Relaxed structures from a DFT study of an adlayer of OH on Co/Si-terminated CoSi(100)

They can include metastable forms and reference structures, such as a clean host or a free molecule. Learned potentials proposed many of the starting structures, and made any amorphous part.

A slab (Co48HOSi48), relaxed in rev-vdW-DF2 with the first 48 atoms held:
98
Lattice="12.4992 0 0 -3.1248 9.3744 0 0 0 25" pbc="T T F"
Co 0 2.219 6
Co 6.25 2.219 6
Co 3.125 5.344 6
Co 9.374 5.344 6
Co 0 8.469 6
Co 6.25 8.469 6
Si 0.983 0 6.055
Si 7.232 0 6.055
Si 4.107 3.125 6.055
Si 10.357 3.125 6.055
Si 0.983 6.25 6.055
Si 7.232 6.25 6.055
Si 4.687 0.58 6.874
Si 10.937 0.58 6.874
Co 2.468 1.562 6.929
Co 8.718 1.562 6.929
Si 1.562 3.704 6.874
Si 7.812 3.704 6.874
Co -0.657 4.687 6.929
Co 5.593 4.687 6.929
Si -1.562 6.829 6.874
Si 4.687 6.829 6.874
Co 2.468 7.812 6.929
Co 8.718 7.812 6.929
Co 4.687 2.468 8.21
Co 10.937 2.468 8.21
Co 1.562 5.593 8.21
Co 7.812 5.593 8.21
Co -1.562 8.718 8.21
Co 4.687 8.718 8.21
Si 0.58 1.562 8.264
Si 6.829 1.562 8.264
Si 3.704 4.687 8.264
Si 9.954 4.687 8.264
Si 0.58 7.812 8.264
Si 6.829 7.812 8.264
Co 5.344 0 9.139
Co 11.594 0 9.139
Si 3.125 0.983 9.084
Si 9.374 0.983 9.084
Co 2.219 3.125 9.139
Co 8.469 3.125 9.139
Si 0 4.107 9.084
Si 6.25 4.107 9.084
Co -0.906 6.25 9.139
Co 5.344 6.25 9.139
Si 3.125 7.232 9.084
Si 9.374 7.232 9.084
Co 0.018 2.223 10.432
Co 6.263 2.213 10.426
Co 3.14 5.34 10.419
Co 9.382 5.341 10.425
Co 0.011 8.458 10.428
Co 6.262 8.471 10.428
Si 7.233 -0.001 10.496
Si 4.111 3.121 10.492
Si 10.366 3.123 10.492
Si 0.979 6.24 10.495
Si 7.229 6.257 10.489
Si -2.141 9.368 10.489
Si 4.697 0.562 11.3
Si 10.944 0.58 11.31
Co 2.49 1.526 11.307
Co 8.739 1.54 11.313
Si 1.591 3.691 11.289
Si 7.81 3.694 11.299
Co 5.608 4.66 11.309
Si -1.556 6.818 11.321
Si 4.693 6.82 11.301
Co 2.482 7.779 11.312
Co 8.731 7.797 11.311
Co -0.633 4.662 11.366
Co 4.74 2.479 12.607
Co 10.995 2.503 12.622
Co 1.597 5.594 12.605
Co 7.841 5.628 12.603
Co -1.525 8.744 12.611
Co 4.732 8.738 12.615
Si 9.938 4.686 12.734
Si 6.864 1.542 12.848
Si 3.736 4.673 12.846
Si 0.593 7.773 12.828
Si 6.859 7.807 12.849
Si 0.617 1.547 12.853
Co 2.249 3.061 13.384
Co 8.461 3.085 13.408
Co 5.339 6.199 13.402
Co 2.209 9.307 13.404
Co 8.455 9.341 13.424
Si 3.227 0.928 13.461
Si 9.469 0.965 13.477
Si 0.158 4.005 13.535
Si 6.346 4.071 13.471
Co -0.977 6.243 13.491
Si 3.218 7.179 13.464
Si 9.438 7.223 13.487
O -0.491 4.75 14.971
H -1.29 4.322 15.337

A slab (Co48HOSi48), relaxed in rev-vdW-DF2 with the first 48 atoms held:
98
Lattice="12.4992 0 0 -3.1248 9.3744 0 0 0 25" pbc="T T F"
Co 0 2.219 6
Co 6.25 2.219 6
Co 3.125 5.344 6
Co 9.374 5.344 6
Co 0 8.469 6
Co 6.25 8.469 6
Si 0.983 0 6.055
Si 7.232 0 6.055
Si 4.107 3.125 6.055
Si 10.357 3.125 6.055
Si 0.983 6.25 6.055
Si 7.232 6.25 6.055
Si 4.687 0.58 6.874
Si 10.937 0.58 6.874
Co 2.468 1.562 6.929
Co 8.718 1.562 6.929
Si 1.562 3.704 6.874
Si 7.812 3.704 6.874
Co -0.657 4.687 6.929
Co 5.593 4.687 6.929
Si -1.562 6.829 6.874
Si 4.687 6.829 6.874
Co 2.468 7.812 6.929
Co 8.718 7.812 6.929
Co 4.687 2.468 8.21
Co 10.937 2.468 8.21
Co 1.562 5.593 8.21
Co 7.812 5.593 8.21
Co -1.562 8.718 8.21
Co 4.687 8.718 8.21
Si 0.58 1.562 8.264
Si 6.829 1.562 8.264
Si 3.704 4.687 8.264
Si 9.954 4.687 8.264
Si 0.58 7.812 8.264
Si 6.829 7.812 8.264
Co 5.344 0 9.139
Co 11.594 0 9.139
Si 3.125 0.983 9.084
Si 9.374 0.983 9.084
Co 2.219 3.125 9.139
Co 8.469 3.125 9.139
Si 0 4.107 9.084
Si 6.25 4.107 9.084
Co -0.906 6.25 9.139
Co 5.344 6.25 9.139
Si 3.125 7.232 9.084
Si 9.374 7.232 9.084
Co 0.011 2.209 10.427
Co 6.261 2.222 10.428
Co 3.138 5.339 10.426
Co 9.393 5.349 10.431
Co 0.016 8.467 10.418
Co 6.258 8.466 10.425
Si 7.23 0.006 10.489
Si 4.108 3.125 10.495
Si 10.359 3.119 10.488
Si 0.985 6.247 10.491
Si 7.24 6.25 10.492
Si -2.146 9.366 10.496
Si 4.693 0.571 11.301
Si 10.943 0.569 11.317
Co 2.481 1.531 11.313
Co 8.73 1.548 11.309
Si 1.571 3.688 11.301
Si 7.82 3.706 11.307
Co -0.636 4.651 11.305
Co 5.613 4.666 11.312
Si -1.535 6.816 11.289
Si 4.687 6.82 11.3
Co 2.482 7.786 11.308
Co 8.742 7.785 11.367
Co 4.731 2.49 12.613
Co 10.975 2.498 12.61
Co 1.614 5.606 12.606
Co 7.868 5.627 12.617
Co -1.522 8.72 12.602
Co 4.719 8.752 12.603
Si 0.592 1.527 12.834
Si 6.859 1.557 12.846
Si 3.736 4.667 12.843
Si 0.613 7.799 12.849
Si 6.817 7.806 12.751
Si 9.991 4.672 12.853
Co 2.209 3.06 13.405
Co 8.456 3.09 13.42
Co -0.878 6.188 13.383
Co 5.332 6.206 13.41
Co 2.216 9.326 13.402
Si 3.219 0.932 13.464
Si 9.441 0.97 13.481
Si 0.101 4.057 13.462
Si 6.345 4.087 13.473
Si 9.525 7.123 13.53
Si 3.22 7.199 13.47
Co 8.398 9.368 13.47
O 8.856 7.849 14.97
H 9.551 8.152 15.585

A slab (Co48HOSi48), relaxed in rev-vdW-DF2 with the first 48 atoms held:
98
Lattice="12.4992 0 0 -3.1248 9.3744 0 0 0 25" pbc="T T F"
Co 0 2.219 6
Co 6.25 2.219 6
Co 3.125 5.344 6
Co 9.374 5.344 6
Co 0 8.469 6
Co 6.25 8.469 6
Si 0.983 0 6.055
Si 7.232 0 6.055
Si 4.107 3.125 6.055
Si 10.357 3.125 6.055
Si 0.983 6.25 6.055
Si 7.232 6.25 6.055
Si 4.687 0.58 6.874
Si 10.937 0.58 6.874
Co 2.468 1.562 6.929
Co 8.718 1.562 6.929
Si 1.562 3.704 6.874
Si 7.812 3.704 6.874
Co -0.657 4.687 6.929
Co 5.593 4.687 6.929
Si -1.562 6.829 6.874
Si 4.687 6.829 6.874
Co 2.468 7.812 6.929
Co 8.718 7.812 6.929
Co 4.687 2.468 8.21
Co 10.937 2.468 8.21
Co 1.562 5.593 8.21
Co 7.812 5.593 8.21
Co -1.562 8.718 8.21
Co 4.687 8.718 8.21
Si 0.58 1.562 8.264
Si 6.829 1.562 8.264
Si 3.704 4.687 8.264
Si 9.954 4.687 8.264
Si 0.58 7.812 8.264
Si 6.829 7.812 8.264
Co 5.344 0 9.139
Co 11.594 0 9.139
Si 3.125 0.983 9.084
Si 9.374 0.983 9.084
Co 2.219 3.125 9.139
Co 8.469 3.125 9.139
Si 0 4.107 9.084
Si 6.25 4.107 9.084
Co -0.906 6.25 9.139
Co 5.344 6.25 9.139
Si 3.125 7.232 9.084
Si 9.374 7.232 9.084
Co 0.01 2.217 10.427
Co 6.265 2.22 10.42
Co 3.137 5.342 10.421
Co 9.389 5.342 10.428
Co 0.009 8.467 10.428
Co 6.26 8.463 10.426
Si 0.98 -0.001 10.495
Si 4.112 3.12 10.484
Si 10.359 3.126 10.496
Si 0.985 6.249 10.503
Si 7.234 6.249 10.486
Si 4.108 9.368 10.483
Si 4.69 0.573 11.296
Si 10.938 0.569 11.303
Co 2.481 1.541 11.308
Co 8.728 1.536 11.304
Si 1.565 3.705 11.302
Si 7.819 3.697 11.303
Co -0.628 4.664 11.314
Co 5.616 4.669 11.316
Si -1.556 6.822 11.306
Si 4.691 6.803 11.339
Co 2.474 7.791 11.308
Co 8.728 7.783 11.314
Co 4.736 2.48 12.602
Co 10.981 2.487 12.613
Co 1.648 5.646 12.643
Co 7.856 5.618 12.609
Co -1.521 8.742 12.613
Co 4.708 8.721 12.589
Si 0.606 1.545 12.847
Si 3.74 4.64 12.751
Si 9.987 4.674 12.839
Si 6.831 7.774 12.835
Si 6.869 1.545 12.852
Si 0.608 7.81 12.862
Co 2.211 3.083 13.405
Co 8.47 3.075 13.398
Co -0.908 6.2 13.41
Co 2.208 9.349 13.405
Co 8.447 9.317 13.404
Si 9.451 0.932 13.463
Si 3.212 0.953 13.466
Si 0.109 4.082 13.471
Si 6.357 4.052 13.493
Co 5.353 6.13 13.5
Si 9.47 7.194 13.47
Si 3.171 7.263 13.566
O 4.024 6.708 15.011
H 3.617 5.934 15.448

A slab (Co48HOSi48), relaxed in rev-vdW-DF2 with the first 48 atoms held:
98
Lattice="12.4992 0 0 -3.1248 9.3744 0 0 0 25" pbc="T T F"
Co 0 2.219 6
Co 6.25 2.219 6
Co 3.125 5.344 6
Co 9.374 5.344 6
Co 0 8.469 6
Co 6.25 8.469 6
Si 0.983 0 6.055
Si 7.232 0 6.055
Si 4.107 3.125 6.055
Si 10.357 3.125 6.055
Si 0.983 6.25 6.055
Si 7.232 6.25 6.055
Si 4.687 0.58 6.874
Si 10.937 0.58 6.874
Co 2.468 1.562 6.929
Co 8.718 1.562 6.929
Si 1.562 3.704 6.874
Si 7.812 3.704 6.874
Co -0.657 4.687 6.929
Co 5.593 4.687 6.929
Si -1.562 6.829 6.874
Si 4.687 6.829 6.874
Co 2.468 7.812 6.929
Co 8.718 7.812 6.929
Co 4.687 2.468 8.21
Co 10.937 2.468 8.21
Co 1.562 5.593 8.21
Co 7.812 5.593 8.21
Co -1.562 8.718 8.21
Co 4.687 8.718 8.21
Si 0.58 1.562 8.264
Si 6.829 1.562 8.264
Si 3.704 4.687 8.264
Si 9.954 4.687 8.264
Si 0.58 7.812 8.264
Si 6.829 7.812 8.264
Co 5.344 0 9.139
Co 11.594 0 9.139
Si 3.125 0.983 9.084
Si 9.374 0.983 9.084
Co 2.219 3.125 9.139
Co 8.469 3.125 9.139
Si 0 4.107 9.084
Si 6.25 4.107 9.084
Co -0.906 6.25 9.139
Co 5.344 6.25 9.139
Si 3.125 7.232 9.084
Si 9.374 7.232 9.084
Co 0.013 2.216 10.42
Co 6.264 2.218 10.428
Co 3.135 5.338 10.427
Co 9.384 5.342 10.428
Co 0.015 8.47 10.421
Co 6.261 8.467 10.427
Si 7.235 0.001 10.495
Si 4.11 3.124 10.486
Si 10.359 3.124 10.501
Si 0.983 6.245 10.483
Si 7.231 6.249 10.494
Si -2.138 9.371 10.486
Si 4.696 0.572 11.303
Si 10.942 0.579 11.303
Co 2.489 1.543 11.319
Co 8.746 1.54 11.313
Si 1.567 3.678 11.335
Si 7.819 3.697 11.306
Co -0.649 4.664 11.306
Co 5.604 4.659 11.314
Si -1.557 6.822 11.296
Si 4.689 6.818 11.303
Co 2.479 7.788 11.303
Co 8.732 7.791 11.309
Co 4.731 2.492 12.609
Co 11.018 2.517 12.639
Co 1.584 5.597 12.587
Co 7.854 5.617 12.613
Co -1.513 8.731 12.604
Co 4.732 8.737 12.612
Si 0.609 1.523 12.769
Si 6.863 1.55 12.839
Si 3.71 4.649 12.839
Si 6.855 7.794 12.844
Si 9.981 4.684 12.863
Si 0.62 7.792 12.857
Co 8.465 3.076 13.412
Co -0.912 6.216 13.401
Co 5.323 6.193 13.405
Co 2.223 9.324 13.397
Co 8.459 9.329 13.408
Si 3.236 0.923 13.491
Si 9.48 0.957 13.471
Co 2.235 3.002 13.483
Si 6.345 4.071 13.472
Si 3.202 7.182 13.462
Si 9.467 7.199 13.466
Si 0.041 4.111 13.554
O 0.892 3.557 15.004
H 1.252 4.308 15.518

A slab (Co48HOSi48), relaxed in rev-vdW-DF2 with the first 48 atoms held:
98
Lattice="12.4992 0 0 -3.1248 9.3744 0 0 0 25" pbc="T T F"
Co 0 2.219 6
Co 6.25 2.219 6
Co 3.125 5.344 6
Co 9.374 5.344 6
Co 0 8.469 6
Co 6.25 8.469 6
Si 0.983 0 6.055
Si 7.232 0 6.055
Si 4.107 3.125 6.055
Si 10.357 3.125 6.055
Si 0.983 6.25 6.055
Si 7.232 6.25 6.055
Si 4.687 0.58 6.874
Si 10.937 0.58 6.874
Co 2.468 1.562 6.929
Co 8.718 1.562 6.929
Si 1.562 3.704 6.874
Si 7.812 3.704 6.874
Co -0.657 4.687 6.929
Co 5.593 4.687 6.929
Si -1.562 6.829 6.874
Si 4.687 6.829 6.874
Co 2.468 7.812 6.929
Co 8.718 7.812 6.929
Co 4.687 2.468 8.21
Co 10.937 2.468 8.21
Co 1.562 5.593 8.21
Co 7.812 5.593 8.21
Co -1.562 8.718 8.21
Co 4.687 8.718 8.21
Si 0.58 1.562 8.264
Si 6.829 1.562 8.264
Si 3.704 4.687 8.264
Si 9.954 4.687 8.264
Si 0.58 7.812 8.264
Si 6.829 7.812 8.264
Co 5.344 0 9.139
Co 11.594 0 9.139
Si 3.125 0.983 9.084
Si 9.374 0.983 9.084
Co 2.219 3.125 9.139
Co 8.469 3.125 9.139
Si 0 4.107 9.084
Si 6.25 4.107 9.084
Co -0.906 6.25 9.139
Co 5.344 6.25 9.139
Si 3.125 7.232 9.084
Si 9.374 7.232 9.084
Co 0.018 2.224 10.43
Co 6.262 2.214 10.426
Co 3.141 5.342 10.418
Co 9.383 5.341 10.425
Co 0.011 8.459 10.427
Co 6.261 8.471 10.428
Si 7.233 0 10.495
Si 4.11 3.122 10.491
Si 10.365 3.125 10.492
Si 0.978 6.241 10.496
Si 7.23 6.256 10.489
Si -2.141 9.368 10.488
Si 4.696 0.563 11.301
Si 10.945 0.581 11.307
Co 2.489 1.526 11.305
Co 8.738 1.541 11.312
Si 1.59 3.691 11.289
Si 7.811 3.695 11.3
Co 5.607 4.661 11.308
Si -1.556 6.819 11.317
Si 4.693 6.821 11.301
Co 2.481 7.78 11.313
Co 8.73 7.797 11.309
Co -0.632 4.66 11.367
Co 4.739 2.482 12.606
Co 10.992 2.502 12.617
Co 1.603 5.594 12.602
Co 7.844 5.627 12.603
Co -1.524 8.748 12.611
Co 4.731 8.739 12.613
Si 6.861 1.542 12.843
Si 3.738 4.674 12.849
Si 9.941 4.681 12.751
Si 0.592 7.776 12.835
Si 6.859 7.807 12.846
Si 0.616 1.547 12.854
Co 2.247 3.063 13.383
Co 8.457 3.081 13.409
Co 5.34 6.201 13.402
Co 2.209 9.31 13.405
Co 8.456 9.34 13.42
Si 3.227 0.931 13.462
Si 9.47 0.962 13.473
Si 0.15 3.997 13.53
Si 6.344 4.074 13.47
Co -0.976 6.243 13.47
Si 3.219 7.181 13.464
Si 9.441 7.219 13.481
O -0.518 4.722 14.97
H 0.176 5.027 15.585

A slab (Co48H4O4Si48), relaxed in rev-vdW-DF2 with the first 48 atoms held:
104
Lattice="12.4992 0 0 -3.1248 9.3744 0 0 0 25" pbc="T T F"
Co 0 2.219 6
Co 6.25 2.219 6
Co 3.125 5.344 6
Co 9.374 5.344 6
Co 0 8.469 6
Co 6.25 8.469 6
Si 0.983 0 6.055
Si 7.232 0 6.055
Si 4.107 3.125 6.055
Si 10.357 3.125 6.055
Si 0.983 6.25 6.055
Si 7.232 6.25 6.055
Si 4.687 0.58 6.874
Si 10.937 0.58 6.874
Co 2.468 1.562 6.929
Co 8.718 1.562 6.929
Si 1.562 3.704 6.874
Si 7.812 3.704 6.874
Co -0.657 4.687 6.929
Co 5.593 4.687 6.929
Si -1.562 6.829 6.874
Si 4.687 6.829 6.874
Co 2.468 7.812 6.929
Co 8.718 7.812 6.929
Co 4.687 2.468 8.21
Co 10.937 2.468 8.21
Co 1.562 5.593 8.21
Co 7.812 5.593 8.21
Co -1.562 8.718 8.21
Co 4.687 8.718 8.21
Si 0.58 1.562 8.264
Si 6.829 1.562 8.264
Si 3.704 4.687 8.264
Si 9.954 4.687 8.264
Si 0.58 7.812 8.264
Si 6.829 7.812 8.264
Co 5.344 0 9.139
Co 11.594 0 9.139
Si 3.125 0.983 9.084
Si 9.374 0.983 9.084
Co 2.219 3.125 9.139
Co 8.469 3.125 9.139
Si 0 4.107 9.084
Si 6.25 4.107 9.084
Co -0.906 6.25 9.139
Co 5.344 6.25 9.139
Si 3.125 7.232 9.084
Si 9.374 7.232 9.084
Co 0.011 2.213 10.418
Co 6.266 2.229 10.421
Co 3.134 5.34 10.425
Co 9.392 5.345 10.423
Co 0.021 8.476 10.421
Co 6.263 8.465 10.427
Si 4.108 3.123 10.49
Si 10.353 3.118 10.485
Si 7.235 6.236 10.494
Si 0.983 6.251 10.483
Si -2.138 9.363 10.493
Si 4.116 9.373 10.482
Si 4.703 0.57 11.289
Si 10.958 0.555 11.302
Co 8.743 1.528 11.347
Si 1.567 3.689 11.312
Si 7.844 3.695 11.314
Co -0.644 4.656 11.302
Si -1.54 6.812 11.295
Si 4.695 6.82 11.322
Co 2.486 7.787 11.301
Co 2.486 1.528 11.36
Co 5.611 4.661 11.364
Co 8.749 7.764 11.351
Co 4.712 2.486 12.593
Co 10.953 2.492 12.588
Co 1.589 5.635 12.595
Co 7.842 5.616 12.606
Co -1.51 8.714 12.595
Co 4.726 8.77 12.599
Si 0.557 1.548 12.739
Si 6.821 1.58 12.749
Si 3.68 4.676 12.741
Si 6.813 7.793 12.752
Si 9.968 4.676 12.854
Si 0.615 7.813 12.87
Co 8.462 3.089 13.434
Co -0.884 6.185 13.39
Co 2.245 9.333 13.386
Co 8.473 9.329 13.405
Si 3.272 0.89 13.534
Co 2.165 3.11 13.453
Si 0.074 4.058 13.457
Co 5.282 6.239 13.474
Si 9.523 7.137 13.546
Si 3.208 7.216 13.465
Si 9.526 0.897 13.56
Si 6.388 4.027 13.552
O 2.63 1.583 14.993
O 8.89 1.578 15.024
O 5.725 4.72 15.006
O 8.929 7.809 15.029
H 1.817 1.156 15.33
H 8.064 1.169 15.349
H 4.905 4.295 15.329
H 8.111 7.4 15.375

A slab (Co48H4O4Si48), relaxed in rev-vdW-DF2 with the first 48 atoms held:
104
Lattice="12.4992 0 0 -3.1248 9.3744 0 0 0 25" pbc="T T F"
Co 0 2.219 6
Co 6.25 2.219 6
Co 3.125 5.344 6
Co 9.374 5.344 6
Co 0 8.469 6
Co 6.25 8.469 6
Si 0.983 0 6.055
Si 7.232 0 6.055
Si 4.107 3.125 6.055
Si 10.357 3.125 6.055
Si 0.983 6.25 6.055
Si 7.232 6.25 6.055
Si 4.687 0.58 6.874
Si 10.937 0.58 6.874
Co 2.468 1.562 6.929
Co 8.718 1.562 6.929
Si 1.562 3.704 6.874
Si 7.812 3.704 6.874
Co -0.657 4.687 6.929
Co 5.593 4.687 6.929
Si -1.562 6.829 6.874
Si 4.687 6.829 6.874
Co 2.468 7.812 6.929
Co 8.718 7.812 6.929
Co 4.687 2.468 8.21
Co 10.937 2.468 8.21
Co 1.562 5.593 8.21
Co 7.812 5.593 8.21
Co -1.562 8.718 8.21
Co 4.687 8.718 8.21
Si 0.58 1.562 8.264
Si 6.829 1.562 8.264
Si 3.704 4.687 8.264
Si 9.954 4.687 8.264
Si 0.58 7.812 8.264
Si 6.829 7.812 8.264
Co 5.344 0 9.139
Co 11.594 0 9.139
Si 3.125 0.983 9.084
Si 9.374 0.983 9.084
Co 2.219 3.125 9.139
Co 8.469 3.125 9.139
Si 0 4.107 9.084
Si 6.25 4.107 9.084
Co -0.906 6.25 9.139
Co 5.344 6.25 9.139
Si 3.125 7.232 9.084
Si 9.374 7.232 9.084
Co 0.016 2.217 10.43
Co 6.266 2.217 10.429
Co 3.143 5.348 10.419
Co 9.393 5.348 10.419
Co 0.009 8.467 10.42
Co 6.26 8.468 10.42
Si 4.118 3.116 10.488
Si 10.367 3.116 10.488
Si 0.986 6.245 10.486
Si 7.235 6.245 10.486
Si -2.149 9.37 10.491
Si 4.1 9.371 10.491
Si 4.702 0.57 11.328
Si 10.951 0.57 11.328
Co 2.488 1.533 11.305
Co 8.737 1.534 11.304
Si 1.58 3.686 11.29
Si 7.829 3.686 11.29
Co -0.627 4.645 11.346
Co 5.622 4.645 11.346
Si -1.542 6.814 11.301
Si 4.708 6.814 11.301
Co 2.481 7.785 11.361
Co 8.731 7.785 11.361
Co 4.738 2.504 12.611
Co 10.987 2.504 12.611
Co 1.599 5.6 12.584
Co 7.848 5.6 12.584
Co -1.559 8.749 12.598
Co 4.691 8.749 12.598
Si 0.551 7.808 12.735
Si 6.801 7.808 12.735
Si 3.704 4.69 12.755
Si 9.953 4.691 12.754
Si 0.598 1.546 12.853
Si 6.848 1.545 12.855
Co 2.242 3.067 13.39
Co 8.492 3.068 13.39
Co -0.901 6.215 13.405
Co 5.349 6.215 13.405
Si 3.198 0.949 13.468
Si 9.447 0.95 13.467
Si 0.155 4.024 13.547
Si 6.405 4.024 13.546
Si 3.262 7.136 13.545
Si 9.512 7.136 13.545
Co 2.152 9.361 13.486
Co 8.402 9.361 13.485
O -0.449 4.708 15.024
O 5.801 4.708 15.024
O 2.595 7.832 14.993
O 8.845 7.832 14.992
H 1.779 7.403 15.319
H 8.029 7.404 15.319
H -1.269 4.301 15.367
H 4.981 4.301 15.367

A slab (Co48H4O4Si48), relaxed in rev-vdW-DF2 with the first 48 atoms held:
104
Lattice="12.4992 0 0 -3.1248 9.3744 0 0 0 25" pbc="T T F"
Co 0 2.219 6
Co 6.25 2.219 6
Co 3.125 5.344 6
Co 9.374 5.344 6
Co 0 8.469 6
Co 6.25 8.469 6
Si 0.983 0 6.055
Si 7.232 0 6.055
Si 4.107 3.125 6.055
Si 10.357 3.125 6.055
Si 0.983 6.25 6.055
Si 7.232 6.25 6.055
Si 4.687 0.58 6.874
Si 10.937 0.58 6.874
Co 2.468 1.562 6.929
Co 8.718 1.562 6.929
Si 1.562 3.704 6.874
Si 7.812 3.704 6.874
Co -0.657 4.687 6.929
Co 5.593 4.687 6.929
Si -1.562 6.829 6.874
Si 4.687 6.829 6.874
Co 2.468 7.812 6.929
Co 8.718 7.812 6.929
Co 4.687 2.468 8.21
Co 10.937 2.468 8.21
Co 1.562 5.593 8.21
Co 7.812 5.593 8.21
Co -1.562 8.718 8.21
Co 4.687 8.718 8.21
Si 0.58 1.562 8.264
Si 6.829 1.562 8.264
Si 3.704 4.687 8.264
Si 9.954 4.687 8.264
Si 0.58 7.812 8.264
Si 6.829 7.812 8.264
Co 5.344 0 9.139
Co 11.594 0 9.139
Si 3.125 0.983 9.084
Si 9.374 0.983 9.084
Co 2.219 3.125 9.139
Co 8.469 3.125 9.139
Si 0 4.107 9.084
Si 6.25 4.107 9.084
Co -0.906 6.25 9.139
Co 5.344 6.25 9.139
Si 3.125 7.232 9.084
Si 9.374 7.232 9.084
Co 0.017 2.228 10.421
Co 6.261 2.213 10.417
Co 3.142 5.347 10.422
Co 9.384 5.34 10.425
Co 0.013 8.465 10.425
Co 6.27 8.476 10.422
Si 0.991 0 10.481
Si 4.103 3.119 10.486
Si 10.358 3.122 10.491
Si 0.986 6.237 10.494
Si 7.232 6.251 10.483
Si 4.112 9.364 10.493
Si 4.708 0.555 11.304
Si 10.955 0.571 11.291
Co 2.494 1.524 11.345
Si 1.593 3.696 11.309
Si 7.816 3.688 11.312
Co 5.604 4.657 11.303
Si -1.554 6.819 11.322
Si 4.71 6.813 11.296
Co 8.736 7.788 11.301
Co 8.735 1.528 11.361
Co -0.638 4.66 11.363
Co 2.499 7.765 11.351
Co 4.707 2.492 12.585
Co 10.963 2.484 12.594
Co 1.594 5.62 12.605
Co 7.838 5.634 12.593
Co 4.738 8.715 12.597
Co -1.526 8.768 12.594
Si 6.806 1.546 12.743
Si 9.931 4.673 12.742
Si 0.575 1.574 12.771
Si 0.562 7.795 12.753
Si 3.718 4.679 12.867
Si 6.864 7.812 12.868
Co 2.214 3.085 13.405
Co 5.367 6.187 13.391
Co 2.217 9.329 13.407
Co 8.492 9.328 13.389
Si 9.522 0.891 13.533
Co 8.415 3.11 13.454
Si 0.144 4.022 13.547
Si 6.323 4.06 13.457
Co -0.966 6.237 13.475
Si 3.275 7.141 13.548
Si 9.458 7.213 13.465
Si 3.264 0.896 13.558
O 2.605 1.541 15.031
O 8.877 1.581 14.993
O -0.513 4.725 14.999
O 2.672 7.79 15.038
H 8.063 1.149 15.323
H -1.324 4.295 15.337
H 1.85 7.37 15.361
H 3.303 1.841 15.645

A slab (Co48H4O4Si48), relaxed in rev-vdW-DF2 with the first 48 atoms held:
104
Lattice="12.4992 0 0 -3.1248 9.3744 0 0 0 25" pbc="T T F"
Co 0 2.219 6
Co 6.25 2.219 6
Co 3.125 5.344 6
Co 9.374 5.344 6
Co 0 8.469 6
Co 6.25 8.469 6
Si 0.983 0 6.055
Si 7.232 0 6.055
Si 4.107 3.125 6.055
Si 10.357 3.125 6.055
Si 0.983 6.25 6.055
Si 7.232 6.25 6.055
Si 4.687 0.58 6.874
Si 10.937 0.58 6.874
Co 2.468 1.562 6.929
Co 8.718 1.562 6.929
Si 1.562 3.704 6.874
Si 7.812 3.704 6.874
Co -0.657 4.687 6.929
Co 5.593 4.687 6.929
Si -1.562 6.829 6.874
Si 4.687 6.829 6.874
Co 2.468 7.812 6.929
Co 8.718 7.812 6.929
Co 4.687 2.468 8.21
Co 10.937 2.468 8.21
Co 1.562 5.593 8.21
Co 7.812 5.593 8.21
Co -1.562 8.718 8.21
Co 4.687 8.718 8.21
Si 0.58 1.562 8.264
Si 6.829 1.562 8.264
Si 3.704 4.687 8.264
Si 9.954 4.687 8.264
Si 0.58 7.812 8.264
Si 6.829 7.812 8.264
Co 5.344 0 9.139
Co 11.594 0 9.139
Si 3.125 0.983 9.084
Si 9.374 0.983 9.084
Co 2.219 3.125 9.139
Co 8.469 3.125 9.139
Si 0 4.107 9.084
Si 6.25 4.107 9.084
Co -0.906 6.25 9.139
Co 5.344 6.25 9.139
Si 3.125 7.232 9.084
Si 9.374 7.232 9.084
Co 0.013 2.213 10.42
Co 6.262 2.22 10.429
Co 9.393 5.34 10.421
Co 3.138 5.351 10.427
Co 0.011 8.47 10.417
Co 6.264 8.469 10.421
Si 4.113 3.124 10.485
Si 10.355 3.109 10.493
Si 7.238 6.234 10.487
Si 0.989 6.252 10.489
Si -2.149 9.37 10.49
Si 4.109 9.369 10.486
Si 4.69 0.577 11.321
Si 10.965 0.557 11.308
Co 2.477 1.54 11.305
Si 1.563 3.696 11.299
Si 7.845 3.684 11.316
Co -0.638 4.648 11.3
Co 5.623 4.654 11.348
Si -1.55 6.803 11.285
Si 4.712 6.819 11.308
Co 8.745 1.524 11.353
Co 2.487 7.79 11.357
Co 8.74 7.762 11.351
Co 4.715 2.526 12.608
Co 10.97 2.477 12.602
Co 1.609 5.629 12.609
Co 7.853 5.604 12.592
Co -1.54 8.717 12.585
Co 4.704 8.756 12.593
Si 6.805 1.553 12.743
Si 0.568 7.822 12.744
Si 6.806 7.802 12.746
Si 0.6 1.538 12.845
Si 3.704 4.695 12.753
Si 9.972 4.663 12.852
Co 2.207 3.084 13.404
Co 8.457 3.077 13.44
Si 0.095 4.053 13.444
Co -0.881 6.182 13.373
Co 5.345 6.218 13.426
Co 8.465 9.325 13.415
Co 5.286 -0.001 13.471
Si 3.193 0.961 13.466
Si 9.521 7.12 13.542
Si 9.516 0.884 13.563
Si 6.396 4.037 13.568
Si 3.276 7.168 13.552
O 8.884 1.562 15.028
O 5.763 4.728 15.035
O 8.92 7.795 15.017
O 2.602 7.869 15.002
H 1.781 7.445 15.322
H 8.063 1.147 15.359
H 4.936 4.323 15.362
H 8.106 7.381 15.366
